Relaxed structures: Pm-3m TbMg(110) on Fm-3m Cu(111)

4 cells of TbMg(110) on 15 of Cu(111), with [001] along [10-1]; the film is strained by +2.0% and −0.1% in the plane and +0.1% along its normal. The learned potential PET-MAD placed the film on the substrate, for up to three pairs of terminations. DFT then relaxed up to 6 Å on each side of the interface, with the rest of the substrate held and the rest of the film rigid, and the same atoms of each slab alone.

The interface (90 Cu, 20 Mg and 20 Tb atoms), relaxed in r2SCAN+rVV10:
130
Lattice="-7.5718 0 0 3.7859 -10.929 0 0 0 38.4" pbc="T T F"
Cu -2.523 -10.205 7.539
Cu 0.001 -10.205 7.539
Cu 2.524 -10.205 7.539
Cu -3.785 -8.019 7.539
Cu -1.261 -8.019 7.539
Cu 1.262 -8.019 7.539
Cu -5.047 -5.834 7.539
Cu -2.523 -5.834 7.539
Cu 0.001 -5.834 7.539
Cu -3.785 -3.648 7.539
Cu -1.261 -3.648 7.539
Cu 1.262 -3.648 7.539
Cu -5.047 -1.462 7.539
Cu -2.523 -1.462 7.539
Cu 0.001 -1.462 7.539
Cu -3.786 -9.477 9.566
Cu -1.262 -9.477 9.566
Cu 1.262 -9.477 9.566
Cu -2.524 -7.291 9.566
Cu 0 -7.291 9.566
Cu 2.524 -7.291 9.566
Cu -3.786 -5.106 9.566
Cu -1.262 -5.106 9.566
Cu 1.262 -5.106 9.566
Cu -5.048 -2.92 9.566
Cu -2.524 -2.92 9.566
Cu 0 -2.92 9.566
Cu -6.31 -0.734 9.566
Cu -3.786 -0.734 9.566
Cu -1.262 -0.734 9.566
Cu -3.781 -10.927 11.599
Cu -1.257 -10.927 11.599
Cu 1.267 -10.927 11.599
Cu -2.519 -8.741 11.599
Cu 0.005 -8.741 11.599
Cu 2.529 -8.741 11.599
Cu -3.781 -6.555 11.599
Cu -1.257 -6.555 11.599
Cu 1.267 -6.555 11.599
Cu -5.043 -4.369 11.599
Cu -2.519 -4.369 11.599
Cu 0.005 -4.369 11.599
Cu -6.305 -2.184 11.599
Cu -3.781 -2.184 11.599
Cu -1.257 -2.184 11.599
Cu -0.008 -10.205 13.611
Cu 2.542 -10.212 13.622
Cu -1.278 -8.016 13.647
Cu 1.268 -8.002 13.622
Cu -5.031 -5.821 13.643
Cu -0.006 -5.811 13.632
Cu -2.53 -10.218 13.657
Cu -3.772 -8.025 13.661
Cu -2.525 -5.831 13.684
Cu -6.309 -3.633 13.667
Cu -3.783 -3.646 13.672
Cu -1.267 -3.64 13.672
Cu -5.053 -1.466 13.662
Cu -2.52 -1.465 13.652
Cu 0.007 -1.469 13.665
Cu 1.28 -9.487 15.574
Cu -0.014 -7.264 15.628
Cu -3.767 -9.511 15.723
Cu -1.277 -9.507 15.665
Cu -5.016 -7.281 15.667
Cu -1.263 -5.109 15.735
Cu 1.277 -5.11 15.666
Cu -5.041 -2.925 15.745
Cu -2.517 -2.926 15.729
Cu -3.792 -0.728 15.664
Cu -1.24 -0.743 15.688
Cu -2.522 -7.305 15.769
Cu -3.768 -5.109 15.761
Cu 0.006 -2.928 15.758
Cu -6.308 -0.763 15.766
Cu 0.036 -8.753 17.536
Cu 1.261 -10.868 17.646
Cu 2.483 -8.754 17.647
Cu 1.259 -6.629 17.668
Cu -3.757 -2.117 17.747
Cu -1.228 -10.909 17.819
Cu -1.228 -6.601 17.831
Cu 0.038 -4.458 17.767
Cu -5.062 -4.427 17.792
Cu -1.281 -2.15 17.791
Cu -2.495 -8.767 17.863
Cu -3.802 -6.585 17.895
Cu -2.501 -4.34 17.883
Cu -6.288 -2.239 17.904
Cu -0.02 -0.005 17.899
Tb -0.466 -8.724 20.125
Mg -2.373 -5.975 20.105
Mg 1.492 -5.937 20.07
Mg -2.295 -0.58 20.063
Mg -6.151 -0.547 20.106
Tb -4.206 -8.727 20.184
Tb -0.449 -3.274 20.208
Tb -4.226 -3.248 20.207
Mg -2.325 -8.712 22.844
Mg 1.439 -8.711 22.836
Tb -4.233 -5.98 22.841
Tb -0.44 -5.984 22.827
Tb -4.222 -0.512 22.823
Tb -0.451 -0.514 22.839
Mg -2.335 -3.251 22.868
Mg -6.125 -3.243 22.865
Tb -4.229 -8.711 25.518
Tb -0.443 -8.711 25.518
Mg -2.336 -5.978 25.518
Mg 1.45 -5.978 25.518
Tb -4.229 -3.246 25.518
Tb -0.443 -3.246 25.518
Mg -6.122 -0.514 25.518
Mg -2.336 -0.514 25.518
Mg -2.336 -8.708 28.146
Mg 1.45 -8.708 28.146
Mg -6.122 -3.244 28.146
Mg -2.336 -3.244 28.146
Tb -4.234 -5.978 28.241
Tb -0.448 -5.978 28.241
Tb -4.234 -0.514 28.241
Tb -0.448 -0.514 28.241
Tb -4.231 -8.72 30.741
Tb -0.445 -8.72 30.741
Tb -4.231 -3.256 30.741
Tb -0.445 -3.256 30.741
Mg -2.338 -5.987 30.92
Mg 1.448 -5.987 30.92
Mg -6.124 -0.522 30.92
Mg -2.338 -0.522 30.92

The strained slab of Pm-3m TbMg(110) alone (20 Mg and 20 Tb atoms), relaxed in r2SCAN+rVV10:
40
Lattice="-7.5718 0 0 3.7859 -10.929 0 0 0 24" pbc="T T F"
Mg -2.346 -5.966 6.55
Mg 1.44 -5.966 6.55
Mg -6.132 -0.501 6.55
Mg -2.346 -0.501 6.55
Tb -4.239 -8.698 6.825
Tb -0.453 -8.698 6.825
Tb -4.239 -3.233 6.825
Tb -0.453 -3.233 6.825
Tb -4.24 -5.963 9.224
Tb -0.454 -5.963 9.224
Tb -4.24 -0.498 9.224
Tb -0.454 -0.498 9.224
Mg -2.346 -8.694 9.388
Mg 1.44 -8.694 9.388
Mg -6.132 -3.23 9.388
Mg -2.346 -3.23 9.388
Tb -4.239 -8.694 12.002
Tb -0.453 -8.694 12.002
Mg -2.346 -5.962 12.002
Mg 1.44 -5.962 12.002
Tb -4.239 -3.229 12.002
Tb -0.453 -3.229 12.002
Mg -6.132 -0.497 12.002
Mg -2.346 -0.497 12.002
Mg -2.346 -8.692 14.63
Mg 1.44 -8.692 14.63
Mg -6.131 -3.227 14.63
Mg -2.346 -3.227 14.63
Tb -4.243 -5.961 14.726
Tb -0.457 -5.961 14.726
Tb -4.243 -0.497 14.726
Tb -0.457 -0.497 14.726
Tb -4.24 -8.704 17.225
Tb -0.454 -8.704 17.225
Tb -4.24 -3.239 17.225
Tb -0.454 -3.239 17.225
Mg -2.348 -5.97 17.404
Mg 1.438 -5.97 17.404
Mg -6.133 -0.505 17.404
Mg -2.348 -0.505 17.404
